Relaxed structures: Fm-3m TiN(100) on Pnnm RuP2(101)

4 cells of TiN(100) on 1 of RuP2(101), with [01-1] along [10-1]; the film is strained by −1.6% and −2.0% in the plane and +0.8% along its normal. The learned potential PET-MAD placed the film on the substrate, for up to three pairs of terminations. DFT then relaxed up to 6 Å on each side of the interface, with the rest of the substrate held and the rest of the film rigid, and the same atoms of each slab alone.

The interface (24 N, 36 P, 18 Ru and 24 Ti atoms), relaxed in r2SCAN+rVV10:
102
Lattice="5.8654 0 0 0 5.8914 0 0 0 48" pbc="T T F"
P 4.821 3.719 7.293
P 1.887 5.123 7.288
Ru 2.664 3.01 7.698
Ru 5.599 5.83 7.696
P 3.401 0.756 7.803
P 0.467 2.193 7.805
P 3.39 3.682 9.697
P 0.46 5.158 9.697
Ru 4.109 0.007 10.122
Ru 1.174 2.941 10.123
P 1.914 0.751 10.496
P 4.843 2.196 10.497
P 1.951 3.69 12.194
P 4.884 5.147 12.194
Ru 2.672 0 12.602
Ru 5.605 2.946 12.602
P 0.46 0.744 13.01
P 3.392 2.201 13.01
P 0.528 3.69 14.708
P 3.461 5.147 14.708
Ru 1.249 0 15.116
Ru 4.182 2.946 15.116
P 4.902 0.744 15.524
P 1.97 2.201 15.524
P 4.971 3.69 17.222
P 2.038 5.147 17.222
Ru 5.692 0 17.63
Ru 2.759 2.946 17.63
P 3.479 0.744 18.038
P 0.547 2.201 18.038
P 3.548 3.69 19.737
P 0.615 5.147 19.737
Ru 4.269 0 20.144
Ru 1.336 2.946 20.144
P 2.057 0.744 20.552
P 4.989 2.201 20.552
P 2.125 3.69 22.251
P 5.058 5.147 22.251
Ru 2.846 0 22.659
Ru 5.779 2.946 22.659
P 0.634 0.744 23.066
P 3.566 2.201 23.066
P 0.679 3.71 24.732
P 3.612 5.127 24.732
Ru 4.379 3.005 25.161
Ru 1.446 5.832 25.161
P 4.999 0.758 25.611
P 2.067 2.187 25.611
P 5.317 3.704 27.304
P 2.385 5.133 27.304
P 3.985 0.744 27.57
P 1.052 2.201 27.57
Ru 3.232 2.968 27.973
Ru 0.3 5.868 27.973
Ti 4.653 1.448 30.003
Ti 1.72 1.496 30.003
Ti 1.759 4.441 29.978
Ti 4.691 4.394 29.978
N 0.265 2.95 30.125
N 3.204 2.95 30.076
N 0.271 5.885 30.076
N 3.197 5.886 30.125
N 1.735 1.474 32.123
N 4.668 1.47 32.123
N 1.738 4.42 32.114
N 4.671 4.415 32.114
Ti 3.203 0 32.198
Ti 0.27 2.944 32.198
Ti 3.204 2.947 32.239
Ti 0.272 5.889 32.239
Ti 1.734 1.474 34.275
Ti 4.667 1.47 34.275
N 0.269 2.946 34.334
N 3.202 2.945 34.328
Ti 1.738 4.418 34.277
Ti 4.67 4.417 34.277
N 0.27 5.89 34.328
N 3.202 5.889 34.334
N 1.737 1.471 36.427
N 4.67 1.471 36.427
N 1.737 4.417 36.427
N 4.67 4.417 36.427
Ti 0.27 -0.001 36.46
Ti 3.202 -0.001 36.46
Ti 0.27 2.945 36.46
Ti 3.202 2.945 36.46
Ti 1.734 1.47 38.548
Ti 4.667 1.47 38.548
Ti 1.734 4.416 38.548
Ti 4.667 4.416 38.548
N 0.269 2.943 38.57
N 3.202 2.943 38.57
N 0.269 5.889 38.57
N 3.202 5.889 38.57
Ti 0.27 2.943 40.569
Ti 3.202 2.943 40.569
Ti 0.27 5.888 40.569
Ti 3.202 5.888 40.569
N 1.736 1.472 40.772
N 4.669 1.472 40.772
N 1.736 4.417 40.772
N 4.669 4.417 40.772

The strained slab of Fm-3m TiN(100) alone (24 N and 24 Ti atoms), relaxed in r2SCAN+rVV10:
48
Lattice="5.8654 0 0 0 5.8914 0 0 0 24" pbc="T T F"
N 0.288 0 6.626
N 3.221 0 6.626
N 0.288 2.945 6.626
N 3.221 2.945 6.626
Ti 1.755 1.473 6.813
Ti 4.687 1.472 6.813
Ti 1.755 4.418 6.813
Ti 4.688 4.418 6.813
Ti 0.288 0 8.84
Ti 3.221 0 8.84
N 1.755 1.473 8.797
N 4.687 1.473 8.797
Ti 0.288 2.945 8.84
Ti 3.221 2.946 8.84
N 1.755 4.418 8.797
N 4.687 4.418 8.797
Ti 1.754 1.473 10.895
Ti 4.688 1.473 10.894
Ti 1.755 4.419 10.895
Ti 4.687 4.419 10.895
N 0.288 0 10.965
N 3.221 0 10.965
N 0.288 2.946 10.965
N 3.221 2.946 10.965
Ti 0.288 0.001 13.084
Ti 3.221 0.001 13.084
N 1.755 1.472 13.05
N 4.688 1.472 13.05
Ti 0.288 2.947 13.084
Ti 3.221 2.947 13.084
N 1.755 4.418 13.05
N 4.688 4.418 13.05
Ti 1.752 1.472 15.171
Ti 4.685 1.472 15.171
N 0.288 2.945 15.194
N 3.22 2.945 15.194
Ti 1.752 4.417 15.171
Ti 4.685 4.417 15.171
N 0.288 5.89 15.194
N 3.22 5.89 15.194
Ti 0.288 2.944 17.192
Ti 3.221 2.944 17.192
Ti 0.288 5.89 17.192
Ti 3.221 5.89 17.192
N 1.755 1.473 17.396
N 4.688 1.473 17.396
N 1.755 4.419 17.396
N 4.688 4.419 17.396
